Relaxed crystal structures

La5Pt2In4 (Pbam), relaxed in r2SCAN:
{"group": "Pbam", "cell": {"a": 8.393, "b": 18.867, "c": 3.882}, "sites": [["La", "2a", 0, 0, 0], ["La", "4g", 0.1191, 0.4155, 0], ["La", "4g", 0.2555, 0.7247, 0], ["Pt", "4h", 0.0132, 0.3043, 0.5], ["In", "4h", 0.0598, 0.8512, 0.5], ["In", "4h", 0.212, 0.5723, 0.5]]}

Lu5Pt2In4 (Pbam), relaxed in r2SCAN:
{"group": "Pbam", "cell": {"a": 7.929, "b": 17.875, "c": 3.555}, "sites": [["Lu", "2a", 0, 0, 0], ["Lu", "4g", 0.1173, 0.416, 0], ["Lu", "4g", 0.2547, 0.721, 0], ["Pt", "4h", 0.0282, 0.3041, 0.5], ["In", "4h", 0.0746, 0.8523, 0.5], ["In", "4h", 0.2091, 0.5666, 0.5]]}

Gd5Pt2In4 (Pbam), relaxed in r2SCAN:
{"group": "Pbam", "cell": {"a": 8.097, "b": 18.409, "c": 3.671}, "sites": [["Gd", "2a", 0, 0, 0], ["Gd", "4g", 0.1227, 0.4173, 0], ["Gd", "4g", 0.2523, 0.7226, 0], ["Pt", "4h", 0.0266, 0.3046, 0.5], ["In", "4h", 0.0671, 0.8506, 0.5], ["In", "4h", 0.2085, 0.57, 0.5]]}

La3Pt4In4 (Pbam), relaxed in r2SCAN:
{"group": "Pbam", "cell": {"a": 7.148, "b": 16.786, "c": 4.501}, "sites": [["La", "2a", 0, 0, 0], ["In", "4g", 0.6259, 0.1477, 0], ["Pt", "4g", 0.2429, 0.1861, 0], ["La", "4h", 0.9587, 0.2135, 0.5], ["In", "4h", 0.3389, 0.0867, 0.5], ["Pt", "4h", 0.7276, 0.0694, 0.5]]}

La2Y3Pt2In4 (Pbam), relaxed in r2SCAN:
{"group": "Pbam", "cell": {"a": 8.205, "b": 18.233, "c": 3.818}, "sites": [["Y", "2a", 0, 0, 0], ["Y", "4g", 0.107, 0.4142, 0], ["La", "4g", 0.2695, 0.7171, 0], ["Pt", "4h", 0.0151, 0.3051, 0.5], ["In", "4h", 0.0909, 0.8544, 0.5], ["In", "4h", 0.2078, 0.5594, 0.5]]}
